Relaxed surfaces of WNbSi3Ge (P4mm)

Miller indices refer to the conventional cell with roughly a = 3.3 Å, c = 8.1 Å. A slab's termination, or an adsorbate's site, needn't be the most stable one. Unless it was free, the lattice is the bulk crystal's, which may come from another functional.

A (001) slab (2 Ge, 2 Nb, 6 Si and 2 W atoms), relaxed in r2SCAN with the first 4 atoms held:
12
Lattice="3.2613 0 0 0 3.2613 0 0 0 29.5785" pbc="T T F"
Nb 1.631 1.631 12.666
Ge 0 0 14.081
Si 1.631 1.631 15.497
W 0 0 16.782
Si 1.631 1.631 7.513
W 0 0 8.702
Si 1.631 1.631 10.006
Si 0 0 11.283
Si 1.631 1.631 18.087
Si 0 0 19.397
Nb 1.631 1.631 20.749
Ge 0 0 22.065

A (001) slab (4 Ge, 4 Nb, 12 Si and 4 W atoms), relaxed in r2SCAN with the first 10 atoms held:
24
Lattice="3.2613 0 0 0 6.5226 0 0 0 30.9944" pbc="T T F"
Si 0 0 12.705
Si 0 3.261 12.705
Nb 1.631 1.631 14.082
Nb 1.631 4.892 14.082
Ge 0 0 15.497
Ge 0 3.261 15.497
Si 1.631 1.631 16.913
Si 1.631 4.892 16.913
W 0 0 18.198
W 0 3.261 18.198
Ge 0 0 7.361
Si 1.631 1.555 8.835
Si 1.631 4.968 8.835
W 0 0 10.124
W 0 3.261 10.094
Si 1.631 1.645 11.4
Si 1.631 4.877 11.4
Si 1.631 1.615 19.512
Si 1.631 4.907 19.512
Si 0 0 20.826
Si 0 3.261 20.795
Nb 1.631 1.625 22.138
Nb 1.631 4.898 22.138
Ge 0 3.261 23.434

A (110) slab (5 Ge, 5 Nb, 15 Si and 5 W atoms), relaxed in r2SCAN:
30
Lattice="4.6121 0 0 0 8.1072 0 0 0 24.0043" pbc="T T F"
Ge 2.306 5.383 7.167
Nb 0 3.939 7.335
Si 2.306 2.544 7.443
Si 0 6.947 7.392
Si 0 1.275 7.491
W 2.306 0.013 7.607
Nb 2.306 4.015 9.646
Ge 0 5.393 9.599
Si 2.306 1.314 9.737
Si 0 2.64 9.66
Si 2.306 6.797 9.7
W 0 0.006 9.774
W 2.306 0.003 12.002
Si 0 1.333 12.002
Si 2.306 2.647 12.002
Nb 0 4.006 12.002
Ge 2.306 5.387 12.002
Si 0 6.788 12.002
W 0 0.006 14.231
Si 2.306 1.314 14.267
Si 0 2.64 14.344
Si 2.306 6.797 14.304
Nb 2.306 4.015 14.358
Ge 0 5.393 14.405
W 2.306 0.013 16.397
Si 0 1.275 16.513
Si 2.306 2.544 16.561
Si 0 6.947 16.613
Nb 0 3.939 16.67
Ge 2.306 5.383 16.837

A (101) slab (5 Ge, 5 Nb, 15 Si and 5 W atoms), relaxed in r2SCAN with the first 10 atoms held:
30
Lattice="3.2613 0 0 0 8.7386 0 0 0 28.942" pbc="T T F"
Si 0 8.729 12.417
Si 1.631 4.504 12.475
Si 1.631 6.906 13.441
Ge 0 2.582 13.459
Nb 1.631 0.66 14.444
W 0 5.087 14.467
Si 0 7.512 15.443
Si 1.631 3.287 15.501
Ge 0 1.364 16.485
Si 1.631 5.689 16.467
Ge 0 5.08 7.432
Si 1.631 0.455 7.589
Nb 1.631 3.073 8.373
W 0 7.467 8.543
Si 0 1.232 9.339
Si 1.631 5.692 9.387
Ge 0 3.808 10.41
Si 1.631 8.125 10.423
Nb 1.631 1.884 11.418
W 0 6.299 11.453
W 0 3.875 17.47
Nb 1.631 8.175 17.484
Si 1.631 2.06 18.513
Si 0 6.28 18.494
Si 1.631 4.479 19.516
Ge 0 0.127 19.596
W 0 2.708 20.382
Nb 1.631 6.988 20.531
Si 0 5.066 21.316
Si 1.631 0.984 21.41

A (102) slab (5 Ge, 5 Nb, 15 Si and 5 W atoms), relaxed in r2SCAN with the first 11 atoms held:
30
Lattice="3.2613 0 0 0 10.4053 0 0 0 27.0354" pbc="T T F"
Ge 0 2.168 11.232
Nb 1.631 0.043 11.615
Si 0 8.353 12.022
Si 1.631 6.311 12.472
W 0 4.273 12.925
Si 1.631 2.249 13.39
Ge 0 0.124 13.773
Nb 1.631 8.404 14.156
Si 0 6.309 14.563
Si 1.631 4.266 15.013
W 0 2.228 15.466
Si 1.631 10.23 7.514
W 0 8.336 7.995
Si 1.631 6.375 8.327
Ge 0 4.199 8.695
Nb 1.631 2.066 9.049
Si 0 0.013 9.436
Si 1.631 8.364 9.962
W 0 6.284 10.378
Si 1.631 4.29 10.814
Si 1.631 0.191 15.924
Ge 0 8.458 16.314
Nb 1.631 6.356 16.781
Si 0 4.234 17.138
Si 1.631 2.184 17.597
W 0 0.211 17.91
Si 1.631 8.672 18.361
Ge 0 6.326 18.956
Nb 1.631 4.218 19.231
Si 0 2.185 19.501
